Relaxed structures from a DFT study of Te on Si's site at the single Shockley stacking fault (4,2) on (0001) in SiC (P63mc)

They can include metastable forms and reference structures, such as a clean host or a free molecule. Learned potentials proposed many of the starting structures, and made any amorphous part.

A guest at one site (C144Si143Te), relaxed in r2SCAN:
288
Lattice="9.2357 -5.3322 0 0 10.6644 0 -1.5393 -0.8887 30.214" pbc="T T T"
C 4.612 -2.663 1.886
C 7.692 -2.663 1.887
C -0.005 0.003 1.887
C 3.074 0.003 1.888
C 6.152 0.002 1.888
C 1.534 2.669 1.888
C 4.613 2.669 1.888
C 7.691 2.669 1.886
C -0.005 5.334 1.887
C 3.073 5.335 1.887
C 6.152 5.335 1.887
C 1.534 8.001 1.887
Si 6.151 -3.551 2.508
Si 1.534 -0.886 2.51
Si 4.613 -0.886 2.51
Si 7.691 -0.886 2.511
Si -0.005 1.78 2.51
Si 3.073 1.78 2.511
Si 6.152 1.78 2.51
Si 1.534 4.446 2.51
Si 4.613 4.446 2.51
Si 7.691 4.446 2.509
Si -0.007 7.112 2.508
Si 3.073 7.113 2.509
C 6.149 -3.548 4.393
C 1.532 -0.885 4.397
C 4.61 -0.885 4.397
C 7.689 -0.885 4.398
C -0.008 1.782 4.397
C 3.071 1.781 4.398
C 6.15 1.782 4.397
C 1.531 4.448 4.397
C 4.611 4.448 4.397
C 7.689 4.448 4.395
C -0.01 7.113 4.393
C 3.07 7.114 4.395
Si 7.685 -4.438 5.017
Si 3.071 -1.774 5.021
Si 6.149 -1.773 5.023
Si 1.531 0.892 5.022
Si 4.611 0.892 5.02
Si 7.688 0.893 5.023
Si -0.008 3.559 5.023
Si 3.071 3.56 5.022
Si 6.15 3.56 5.021
Si 1.528 6.227 5.017
Si 4.612 6.227 5.018
Si -0.009 8.889 5.018
C 7.68 -4.436 6.901
C 3.07 -1.774 6.908
C 6.148 -1.771 6.911
C 1.527 0.891 6.91
C 4.61 0.893 6.906
C 7.686 0.893 6.911
C -0.01 3.56 6.912
C 3.07 3.564 6.91
C 6.149 3.56 6.908
C 1.524 6.231 6.901
C 4.611 6.231 6.903
C -0.012 8.887 6.903
Si 4.61 -2.659 7.543
Si 7.686 -2.662 7.542
Si -0.026 -0.001 7.522
Si 3.073 0.002 7.532
Si 6.148 0.005 7.543
Si 1.529 2.672 7.537
Si 4.613 2.67 7.532
Si 7.686 2.669 7.543
Si -0.009 5.339 7.542
Si 6.145 5.338 7.54
Si 3.066 5.354 7.522
Si 1.528 8.006 7.54
C 4.611 -2.655 9.437
C 7.686 -2.662 9.437
C -0.042 -0.008 9.402
C 3.072 0 9.425
C 6.145 0.007 9.44
C 1.536 2.668 9.438
C 4.614 2.672 9.425
C 7.683 2.666 9.437
C -0.009 5.339 9.437
C 6.141 5.338 9.435
C 3.064 5.372 9.402
C 1.526 8.01 9.435
Si 1.505 0.855 9.985
Si 3.09 3.601 9.985
Si 7.677 -4.439 10.063
Si 3.068 -1.774 10.064
Si 6.15 -1.769 10.068
Si 4.603 0.897 10.055
Si 7.685 0.891 10.068
Si -0.011 3.561 10.06
Si 6.149 3.561 10.064
Si 1.526 6.235 10.063
Si 4.608 6.235 10.062
Si -0.017 8.888 10.062
C 1.366 0.711 11.826
C 3.145 3.794 11.826
C -0.005 3.558 11.942
C 7.671 -4.441 11.955
C 3.077 -1.783 11.954
C 6.155 -1.766 11.959
C 4.634 0.879 11.951
C 7.685 0.884 11.959
C 6.161 3.558 11.954
C 1.524 6.242 11.955
C 4.626 6.262 11.955
C -0.032 8.859 11.955
Si 6.154 -3.535 12.589
Si 1.513 -0.971 12.576
Si 4.61 -0.899 12.598
Si 7.693 -0.887 12.584
Si -0.027 1.782 12.59
Si 6.162 1.788 12.598
Si 7.694 4.444 12.589
Si 1.522 4.464 12.59
Si 4.676 4.507 12.576
Si -0.019 7.101 12.589
Si 3.077 7.111 12.589
Te 2.809 1.934 12.701
C 6.167 -3.56 14.479
C 1.553 -0.894 14.475
C 4.632 -0.904 14.486
C 7.71 -0.897 14.478
C 0.006 1.758 14.484
C 6.178 1.772 14.485
C 1.559 4.448 14.484
C 4.629 4.434 14.476
C 7.706 4.437 14.478
C 0.009 7.103 14.479
C 3.089 7.104 14.478
C 3.162 1.729 14.752
Si 4.63 -2.681 15.109
Si 7.706 -2.676 15.112
Si 0.006 -0.009 15.113
Si 6.168 -0.007 15.112
Si 1.533 2.669 15.124
Si 7.715 2.663 15.109
Si 0.013 5.329 15.112
Si 3.089 5.331 15.113
Si 6.174 5.33 15.11
Si 1.549 7.984 15.11
Si 3.109 -0.065 15.176
Si 4.689 2.672 15.176
C 4.626 -2.675 17
C 7.706 -2.669 17
C 0.012 -0.008 17.001
C 3.083 -0.03 17.043
C 6.165 -0.005 17
C 1.541 2.665 17.018
C 4.646 2.676 17.043
C 7.708 2.663 17.001
C 0.007 5.325 17
C 3.091 5.326 17.001
C 6.17 5.329 16.999
C 1.549 7.988 16.999
Si 7.708 -4.446 17.629
Si 6.165 -1.783 17.632
Si 1.545 0.881 17.642
Si 4.628 0.882 17.641
Si 7.705 0.884 17.632
Si 0.005 3.551 17.641
Si 3.088 3.553 17.642
Si 1.547 6.211 17.629
Si 4.63 6.212 17.633
Si 0.013 8.88 17.633
Si 3.085 -1.8 17.653
Si 6.18 3.559 17.653
C 7.706 -4.447 19.525
C 3.087 -1.792 19.539
C 6.163 -1.783 19.526
C 1.546 0.884 19.533
C 4.627 0.883 19.532
C 7.704 0.885 19.526
C 0.005 3.552 19.532
C 3.086 3.551 19.533
C 6.173 3.554 19.539
C 1.546 6.214 19.525
C 4.628 6.214 19.527
C 0.01 8.881 19.527
Si 4.627 -2.674 20.155
Si 7.703 -2.67 20.151
Si 0.008 -0.005 20.151
Si 3.086 -0.007 20.152
Si 6.165 -0.005 20.151
Si 1.545 2.662 20.153
Si 4.628 2.663 20.152
Si 7.708 2.662 20.155
Si 0.006 5.328 20.151
Si 3.086 5.328 20.151
Si 6.168 5.33 20.154
Si 1.546 7.989 20.154
C 4.625 -2.671 22.04
C 7.701 -2.67 22.037
C 0.005 -0.004 22.037
C 3.084 -0.004 22.038
C 6.163 -0.004 22.037
C 1.544 2.663 22.039
C 4.624 2.663 22.038
C 7.704 2.662 22.04
C 0.006 5.329 22.037
C 3.084 5.329 22.037
C 6.163 5.33 22.04
C 1.544 7.993 22.04
Si 6.163 -3.558 22.67
Si 1.544 -0.893 22.668
Si 4.624 -0.892 22.668
Si 7.702 -0.892 22.667
Si 0.005 1.774 22.667
Si 3.084 1.774 22.667
Si 6.163 1.774 22.668
Si 1.544 4.44 22.667
Si 4.623 4.441 22.668
Si 7.702 4.44 22.669
Si 0.005 7.105 22.67
Si 3.084 7.106 22.669
C 6.16 -3.557 24.561
C 1.542 -0.891 24.56
C 4.621 -0.891 24.56
C 7.7 -0.891 24.56
C 0.003 1.775 24.56
C 3.082 1.775 24.559
C 6.16 1.775 24.56
C 1.542 4.442 24.56
C 4.621 4.442 24.56
C 7.699 4.441 24.56
C 0.003 7.107 24.561
C 3.082 7.108 24.56
Si 4.621 -2.668 25.183
Si 7.699 -2.668 25.183
Si 0.003 -0.002 25.183
Si 3.081 -0.002 25.182
Si 6.16 -0.002 25.182
Si 1.542 2.664 25.182
Si 4.62 2.664 25.182
Si 7.699 2.664 25.183
Si 0.003 5.33 25.183
Si 3.081 5.33 25.183
Si 6.16 5.33 25.183
Si 1.542 7.996 25.183
C 4.618 -2.667 27.069
C 7.697 -2.667 27.069
C 0 -0.001 27.069
C 3.079 -0.001 27.069
C 6.157 -0.001 27.069
C 1.54 2.665 27.069
C 4.618 2.665 27.069
C 7.697 2.665 27.069
C 0 5.331 27.069
C 3.079 5.332 27.069
C 6.157 5.332 27.069
C 1.54 7.998 27.069
Si 7.696 -4.444 27.694
Si 3.078 -1.778 27.694
Si 6.157 -1.778 27.694
Si 1.539 0.888 27.694
Si 4.618 0.888 27.693
Si 7.696 0.888 27.694
Si 0 3.554 27.694
Si 3.078 3.554 27.693
Si 6.157 3.554 27.694
Si 1.539 6.22 27.694
Si 4.618 6.221 27.694
Si 0 8.887 27.694
C 7.694 -4.443 29.58
C 3.076 -1.776 29.58
C 6.155 -1.776 29.58
C 1.537 0.89 29.58
C 4.615 0.89 29.58
C 7.694 0.889 29.58
C -0.002 3.556 29.58
C 3.076 3.556 29.58
C 6.155 3.556 29.58
C 1.537 6.222 29.58
C 4.616 6.222 29.58
C -0.002 8.888 29.58
Si 7.694 -6.22 30.209
Si 3.076 -3.553 30.209
Si 6.155 -3.553 30.209
Si 1.537 -0.887 30.21
Si 4.615 -0.888 30.209
Si 7.694 -0.888 30.209
Si -0.003 1.778 30.209
Si 3.076 1.779 30.209
Si 6.154 1.779 30.209
Si 1.537 4.445 30.209
Si 4.615 4.445 30.209
Si -0.003 7.111 30.209

A guest at one site (C144Si143Te), relaxed in r2SCAN:
288
Lattice="9.2357 -5.3322 0 0 10.6644 0 -1.5393 -0.8887 30.214" pbc="T T T"
Si 4.626 -2.664 0.011
Si 7.704 -2.663 0.01
Si 0.008 0.003 0.01
Si 3.087 0.003 0.011
Si 6.165 0.004 0.012
Si 1.547 2.669 0.011
Si 4.627 2.669 0.011
Si 7.706 2.669 0.011
Si 0.008 5.335 0.011
Si 3.087 5.334 0.012
Si 6.166 5.336 0.011
Si 1.548 8 0.01
C 4.624 -2.665 1.902
C 7.702 -2.664 1.901
C 0.006 0.001 1.901
C 3.084 0.001 1.902
C 6.162 0.002 1.903
C 1.545 2.667 1.902
C 4.624 2.668 1.902
C 7.703 2.668 1.902
C 0.006 5.333 1.902
C 3.085 5.333 1.903
C 6.164 5.334 1.902
C 1.545 7.999 1.901
Si 6.163 -3.554 2.525
Si 1.545 -0.888 2.524
Si 4.623 -0.888 2.525
Si 7.702 -0.887 2.525
Si 0.005 1.779 2.524
Si 3.084 1.779 2.524
Si 6.163 1.779 2.525
Si 1.545 4.444 2.525
Si 4.624 4.445 2.525
Si 7.702 4.445 2.525
Si 0.006 7.111 2.525
Si 3.084 7.11 2.525
C 6.16 -3.555 4.41
C 1.542 -0.889 4.41
C 4.621 -0.889 4.41
C 7.7 -0.889 4.41
C 0.003 1.777 4.41
C 3.082 1.777 4.41
C 6.16 1.777 4.41
C 1.542 4.443 4.41
C 4.621 4.443 4.41
C 7.7 4.443 4.41
C 0.003 7.109 4.41
C 3.082 7.109 4.41
Si 7.699 -4.444 5.035
Si 3.081 -1.778 5.035
Si 6.16 -1.778 5.035
Si 1.542 0.888 5.035
Si 4.621 0.888 5.035
Si 7.699 0.888 5.035
Si 0.003 3.554 5.035
Si 3.081 3.554 5.035
Si 6.16 3.554 5.035
Si 1.542 6.22 5.035
Si 4.621 6.22 5.035
Si 0.003 8.887 5.035
C 7.697 -4.445 6.92
C 3.079 -1.779 6.92
C 6.158 -1.779 6.92
C 1.54 0.887 6.92
C 4.618 0.887 6.92
C 7.697 0.887 6.92
C 0 3.553 6.92
C 3.079 3.553 6.92
C 6.157 3.553 6.92
C 1.54 6.219 6.92
C 4.618 6.219 6.92
C 0.001 8.885 6.92
Si 4.618 -2.668 7.55
Si 0 -0.002 7.55
Si 3.078 -0.002 7.55
Si 6.157 -0.002 7.55
Si 1.539 2.664 7.55
Si 7.697 2.665 7.549
Si 0 5.33 7.55
Si 3.079 5.33 7.55
Si 6.158 5.33 7.549
Si 7.696 -2.668 7.55
Si 4.618 2.664 7.55
Si 1.54 7.996 7.55
C 4.615 -2.669 9.441
C 7.694 -2.669 9.441
C -0.002 -0.003 9.441
C 3.076 -0.004 9.441
C 6.154 -0.003 9.441
C 1.536 2.663 9.441
C 4.615 2.662 9.441
C 7.694 2.664 9.439
C -0.002 5.329 9.441
C 3.076 5.328 9.441
C 6.156 5.329 9.439
C 1.537 7.994 9.441
Si 7.694 -4.447 10.063
Si 3.076 -1.781 10.065
Si 6.154 -1.78 10.064
Si 1.537 0.885 10.064
Si 4.614 0.885 10.064
Si 7.694 0.887 10.061
Si -0.003 3.551 10.065
Si 3.075 3.55 10.064
Si 6.155 3.551 10.063
Si 1.537 6.216 10.064
Si 4.616 6.216 10.061
Si -0.002 8.884 10.063
C 7.692 -4.448 11.949
C 6.151 -1.781 11.95
C 7.691 0.887 11.945
C 6.152 3.55 11.948
C 1.535 6.214 11.95
C 4.615 6.214 11.945
C -0.004 8.882 11.949
C 3.073 -1.783 11.951
C 1.534 0.884 11.95
C 4.611 0.883 11.95
C 3.072 3.548 11.95
C -0.006 3.55 11.951
Si 6.152 -3.559 12.572
Si 1.533 -0.893 12.576
Si 4.611 -0.894 12.578
Si 7.69 -0.888 12.57
Si -0.005 1.771 12.576
Si 3.072 1.772 12.578
Si 6.149 1.772 12.572
Si 1.533 4.437 12.578
Si 4.611 4.437 12.572
Si 7.692 4.439 12.573
Si -0.005 7.104 12.572
Si 3.078 7.1 12.57
C 6.151 -3.559 14.458
C 1.532 -0.895 14.463
C 4.608 -0.896 14.468
C 7.687 -0.882 14.452
C -0.008 1.771 14.463
C 3.069 1.77 14.467
C 6.144 1.769 14.456
C 1.53 4.435 14.468
C 4.606 4.433 14.456
C 7.687 4.436 14.459
C -0.005 7.104 14.458
C 3.081 7.095 14.453
Si 4.613 -2.676 15.089
Si 7.69 -2.656 15.068
Si -0.011 -0.009 15.086
Si 3.068 -0.007 15.094
Si 6.146 -0.004 15.089
Si 1.53 2.658 15.094
Si 4.609 2.659 15.088
Si 7.682 2.654 15.075
Si -0.009 5.329 15.089
Si 3.072 5.321 15.089
Si 6.142 5.322 15.075
Si 1.547 7.984 15.068
C 7.689 -2.642 16.939
C 1.559 7.977 16.939
C 4.613 -2.676 16.981
C -0.027 -0.018 16.99
C 3.063 -0.007 16.987
C 6.14 -0.004 16.978
C 7.676 2.646 16.954
C 1.528 2.653 16.987
C 4.607 2.658 16.978
C -0.009 5.33 16.981
C 3.069 5.316 16.978
C 6.132 5.321 16.954
Si 7.645 -4.41 17.539
Si 0.005 8.823 17.539
Si 3.073 -1.788 17.606
Si 6.146 -1.778 17.61
Si 1.515 0.873 17.607
Si 4.604 0.885 17.615
Si 7.682 0.877 17.614
Si 3.07 3.541 17.615
Si 6.15 3.548 17.598
Si -0.01 3.552 17.606
Si 1.535 6.208 17.61
Si 4.602 6.211 17.614
C 7.48 -4.256 19.368
C 0.056 8.603 19.368
C 3.072 -1.79 19.507
C 6.117 -1.745 19.512
C 1.526 0.879 19.519
C 4.592 0.892 19.515
C 7.668 0.856 19.511
C 3.07 3.527 19.515
C -0.013 3.553 19.507
C 6.157 3.553 19.494
C 1.549 6.166 19.512
C 4.578 6.209 19.511
Si 4.61 -2.674 20.139
Si 7.656 -2.593 20.13
Si 6.128 0.006 20.144
Si 7.68 2.63 20.136
Si 4.615 2.662 20.139
Si -0.009 5.326 20.139
Si 3.071 5.3 20.144
Si 6.119 5.333 20.136
Si 1.585 7.923 20.13
Si 3.072 -0.022 20.156
Si 1.519 2.668 20.156
Te -0.266 -0.156 20.261
C 4.628 -2.662 22.032
C 7.711 -2.662 22.031
C 3.099 0.002 22.043
C 6.167 0.007 22.033
C 1.553 2.68 22.043
C 4.633 2.673 22.032
C 7.721 2.667 22.034
C 0.011 5.336 22.032
C 3.091 5.333 22.033
C 6.172 5.349 22.034
C 1.552 8.006 22.031
C 0.093 0.052 22.338
Si 6.168 -3.546 22.673
Si 1.609 -0.896 22.745
Si 4.638 -0.885 22.67
Si 7.706 -0.878 22.669
Si 0.03 1.838 22.745
Si 3.093 1.783 22.675
Si 6.174 1.783 22.67
Si 7.701 4.444 22.695
Si 1.554 4.456 22.67
Si 4.633 4.452 22.67
Si 0.015 7.111 22.673
Si 3.094 7.109 22.669
C 6.174 -3.548 24.569
C 1.578 -0.903 24.618
C 4.635 -0.884 24.566
C 7.708 -0.878 24.564
C 0.009 1.815 24.617
C 3.089 1.781 24.57
C 6.17 1.785 24.564
C 4.633 4.448 24.564
C 7.702 4.445 24.589
C 1.554 4.453 24.566
C 0.016 7.117 24.569
C 3.095 7.111 24.564
Si 4.632 -2.661 25.192
Si 7.702 -2.648 25.213
Si 0.017 0.007 25.196
Si 3.103 0.004 25.211
Si 6.171 0.008 25.191
Si 1.557 2.682 25.211
Si 4.631 2.672 25.192
Si 7.709 2.671 25.2
Si 0.013 5.339 25.192
Si 3.094 5.337 25.191
Si 6.169 5.337 25.2
Si 1.56 7.991 25.213
C 4.628 -2.661 27.08
C 7.701 -2.657 27.093
C 0.012 0.005 27.086
C 3.095 0.007 27.092
C 6.168 0.006 27.08
C 1.555 2.674 27.092
C 4.63 2.671 27.08
C 7.708 2.668 27.085
C 0.011 5.335 27.08
C 3.091 5.336 27.08
C 6.166 5.338 27.085
C 1.551 7.994 27.093
Si 7.707 -4.439 27.71
Si 3.089 -1.774 27.711
Si 6.164 -1.771 27.712
Si 1.552 0.894 27.711
Si 4.632 0.895 27.711
Si 7.708 0.892 27.708
Si 0.01 3.559 27.711
Si 3.093 3.56 27.711
Si 6.169 3.559 27.707
Si 1.55 6.22 27.712
Si 4.628 6.226 27.708
Si 0.011 8.89 27.71
C 7.705 -4.44 29.595
C 3.087 -1.775 29.596
C 6.163 -1.773 29.596
C 1.549 0.892 29.596
C 4.628 0.893 29.596
C 7.705 0.891 29.594
C 0.009 3.558 29.596
C 3.089 3.559 29.596
C 6.166 3.558 29.594
C 1.548 6.221 29.596
C 4.626 6.225 29.594
C 0.009 8.889 29.595

A guest at one site (C144Si143Te), relaxed in r2SCAN:
288
Lattice="9.2357 -5.3322 0 0 10.6644 0 -1.5393 -0.8887 30.214" pbc="T T T"
Si 9.23 -5.329 0.009
Si 4.61 -2.662 0.009
Si 7.689 -2.662 0.009
Si 3.072 0.003 0.008
Si 6.15 0.004 0.009
Si 9.229 0.002 0.011
Si 1.533 2.669 0.009
Si 4.612 2.67 0.008
Si 7.69 2.669 0.009
Si 3.073 5.335 0.009
Si 6.152 5.337 0.011
Si 1.533 8.001 0.008
C 4.613 -2.664 1.9
C 7.692 -2.664 1.9
C -0.004 0.002 1.9
C 3.075 0.002 1.9
C 6.153 0.002 1.9
C 1.535 2.668 1.9
C 4.614 2.668 1.9
C 7.693 2.668 1.9
C -0.004 5.333 1.901
C 3.075 5.334 1.9
C 6.154 5.335 1.901
C 1.535 8 1.9
Si 6.153 -3.553 2.523
Si 1.536 -0.887 2.523
Si 4.614 -0.887 2.523
Si 7.692 -0.887 2.523
Si -0.004 1.779 2.523
Si 3.075 1.779 2.523
Si 6.154 1.779 2.523
Si 1.536 4.445 2.523
Si 4.615 4.445 2.523
Si 7.693 4.445 2.523
Si -0.004 7.111 2.523
Si 3.075 7.111 2.523
C 6.156 -3.554 4.409
C 1.538 -0.888 4.408
C 4.617 -0.888 4.409
C 7.695 -0.888 4.409
C -0.001 1.778 4.408
C 3.077 1.778 4.408
C 6.156 1.778 4.409
C 1.538 4.444 4.409
C 4.617 4.444 4.409
C 7.695 4.444 4.409
C -0.001 7.11 4.409
C 3.077 7.11 4.408
Si 7.696 -4.443 5.033
Si 3.078 -1.777 5.033
Si 6.156 -1.777 5.033
Si 1.538 0.889 5.033
Si 4.617 0.889 5.033
Si 7.696 0.889 5.033
Si -0.001 3.555 5.033
Si 3.078 3.555 5.033
Si 6.156 3.555 5.033
Si 1.538 6.221 5.033
Si 4.617 6.221 5.033
Si -0.001 8.887 5.033
C 7.698 -4.445 6.918
C 3.08 -1.779 6.918
C 6.159 -1.779 6.919
C 1.54 0.888 6.918
C 4.619 0.888 6.918
C 7.698 0.888 6.919
C 0.001 3.554 6.918
C 3.08 3.554 6.919
C 6.159 3.554 6.919
C 1.541 6.22 6.919
C 4.619 6.22 6.919
C 0.001 8.886 6.918
Si 4.62 -2.668 7.548
Si 7.698 -2.668 7.548
Si 0.002 -0.001 7.548
Si 3.08 -0.001 7.547
Si 6.159 -0.002 7.548
Si 1.541 2.665 7.548
Si 4.62 2.665 7.548
Si 7.698 2.665 7.548
Si 0.002 5.331 7.548
Si 3.081 5.331 7.548
Si 6.159 5.331 7.548
Si 1.541 7.997 7.547
C 4.623 -2.669 9.44
C 7.701 -2.669 9.439
C 0.004 -0.002 9.439
C 3.082 -0.003 9.438
C 6.161 -0.003 9.439
C 1.544 2.664 9.44
C 4.622 2.663 9.439
C 7.7 2.663 9.44
C 0.004 5.329 9.439
C 3.083 5.33 9.439
C 6.162 5.329 9.439
C 1.543 7.997 9.438
Si 7.701 -4.446 10.062
Si 3.083 -1.78 10.061
Si 6.163 -1.781 10.062
Si 1.544 0.886 10.062
Si 4.621 0.885 10.06
Si 7.701 0.885 10.062
Si 0.005 3.552 10.063
Si 3.084 3.553 10.062
Si 6.162 3.552 10.063
Si 1.544 6.219 10.06
Si 4.624 6.217 10.062
Si 0.004 8.884 10.062
C 7.703 -4.448 11.948
C 3.086 -1.782 11.947
C 6.166 -1.783 11.949
C 1.546 0.885 11.947
C 4.622 0.882 11.943
C 7.702 0.883 11.948
C 6.164 3.549 11.949
C 0.008 3.551 11.949
C 3.086 3.552 11.948
C 1.547 6.22 11.943
C 4.627 6.216 11.949
C 0.006 8.883 11.947
Si 6.166 -3.56 12.576
Si 1.546 -0.893 12.571
Si 4.627 -0.895 12.57
Si 7.705 -0.894 12.576
Si 0.007 1.772 12.574
Si 3.086 1.774 12.57
Si 6.16 1.769 12.569
Si 1.548 4.445 12.569
Si 4.627 4.439 12.576
Si 7.704 4.44 12.574
Si 0.007 7.105 12.57
Si 3.088 7.104 12.57
C 6.169 -3.562 14.465
C 1.551 -0.896 14.458
C 4.631 -0.898 14.454
C 7.708 -0.896 14.466
C 0.01 1.771 14.462
C 3.086 1.773 14.456
C 6.157 1.764 14.451
C 4.63 4.437 14.466
C 7.706 4.438 14.462
C 1.551 4.45 14.451
C 0.007 7.104 14.456
C 3.094 7.102 14.454
Si 4.629 -2.673 15.087
Si 7.708 -2.674 15.092
Si 0.013 -0.008 15.085
Si 3.096 -0.009 15.074
Si 6.166 -0.01 15.087
Si 1.548 2.677 15.066
Si 4.625 2.657 15.088
Si 7.691 2.653 15.066
Si 0.011 5.33 15.088
Si 3.092 5.329 15.087
Si 6.169 5.326 15.092
Si 1.556 7.987 15.074
C 7.679 2.645 16.938
C 1.548 2.691 16.938
C 4.631 -2.674 16.976
C 7.71 -2.679 16.985
C 0.029 -0.017 16.988
C 3.106 -0.011 16.953
C 6.169 -0.015 16.976
C 4.625 2.657 16.979
C 0.011 5.33 16.979
C 3.097 5.329 16.976
C 6.174 5.326 16.985
C 1.562 7.979 16.952
Si 1.592 0.922 17.537
Si -0.003 8.824 17.537
Si 7.722 -4.459 17.606
Si 3.088 -1.783 17.596
Si 6.168 -1.79 17.614
Si 4.635 0.879 17.612
Si 7.702 0.876 17.608
Si 6.165 3.544 17.604
Si 0.012 3.553 17.604
Si 3.092 3.555 17.608
Si 1.556 6.21 17.612
Si 4.634 6.218 17.614
C 1.756 1.076 19.366
C -0.054 8.605 19.365
C 7.712 -4.453 19.517
C 3.081 -1.779 19.492
C 6.168 -1.804 19.513
C 7.689 0.835 19.51
C 4.659 0.878 19.51
C 6.165 3.542 19.506
C 0.014 3.553 19.506
C 3.121 3.587 19.51
C 1.569 6.19 19.51
C 4.646 6.224 19.513
Si 4.623 -2.669 20.137
Si 3.117 0.001 20.134
Si 6.166 -0.031 20.142
Si 7.653 2.592 20.128
Si 1.581 2.74 20.128
Si 4.627 2.658 20.138
Si 0.011 5.327 20.138
Si 3.11 5.339 20.142
Si 1.558 7.963 20.134
Si 7.719 -2.664 20.154
Si 6.166 5.311 20.154
Te 0.272 -0.157 20.261
C 4.605 -2.659 22.03
C 7.684 -2.652 22.041
C 3.066 0.018 22.032
C 6.146 0.002 22.032
C 1.527 2.67 22.029
C 4.61 2.671 22.03
C 7.686 2.674 22.029
C -0.009 5.336 22.03
C 3.071 5.34 22.032
C 6.138 5.335 22.041
C 1.517 8 22.032
C -0.092 0.053 22.337
Si 6.145 -3.548 22.673
Si 1.536 -0.887 22.692
Si 4.605 -0.88 22.668
Si 7.683 -0.876 22.669
Si -0.028 1.839 22.743
Si 3.07 1.787 22.671
Si 6.144 1.777 22.667
Si 4.6 4.448 22.669
Si 7.629 4.437 22.743
Si 1.532 4.455 22.667
Si -0.013 7.111 22.671
Si 3.064 7.115 22.668
C 6.149 -3.551 24.568
C 1.536 -0.887 24.587
C 4.605 -0.884 24.563
C 7.684 -0.879 24.564
C -0.007 1.815 24.616
C 3.064 1.785 24.567
C 6.143 1.779 24.563
C 4.602 4.449 24.564
C 7.66 4.43 24.616
C 1.53 4.455 24.563
C -0.014 7.118 24.567
C 3.068 7.117 24.563
Si 4.607 -2.66 25.19
Si 7.681 -2.649 25.209
Si -0.014 0.008 25.194
Si 3.069 0.006 25.198
Si 6.143 0.005 25.189
Si 1.536 2.685 25.211
Si 4.606 2.671 25.19
Si 7.678 2.659 25.211
Si -0.011 5.34 25.19
Si 3.067 5.341 25.189
Si 6.135 5.336 25.209
Si 1.529 8.003 25.198
C 4.608 -2.66 27.078
C 7.682 -2.658 27.09
C -0.01 0.006 27.084
C 3.072 0.007 27.083
C 6.147 0.004 27.078
C 1.537 2.676 27.092
C 4.61 2.672 27.078
C 7.687 2.663 27.092
C -0.009 5.335 27.078
C 3.07 5.338 27.078
C 6.143 5.34 27.09
C 1.53 8 27.083
Si 7.686 -4.438 27.71
Si 3.069 -1.772 27.705
Si 6.145 -1.771 27.71
Si 1.531 0.894 27.708
Si 4.61 0.894 27.706
Si 7.687 0.888 27.71
Si -0.008 3.56 27.709
Si 3.074 3.562 27.71
Si 6.148 3.559 27.709
Si 1.53 6.224 27.706
Si 4.606 6.228 27.71
Si -0.009 8.891 27.708
C 7.689 -4.44 29.595
C 3.071 -1.774 29.592
C 6.148 -1.773 29.594
C 1.533 0.893 29.593
C 4.612 0.893 29.592
C 7.689 0.889 29.595
C -0.007 3.559 29.594
C 3.074 3.56 29.595
C 6.15 3.558 29.594
C 1.532 6.223 29.592
C 4.609 6.226 29.594
C -0.007 8.89 29.593
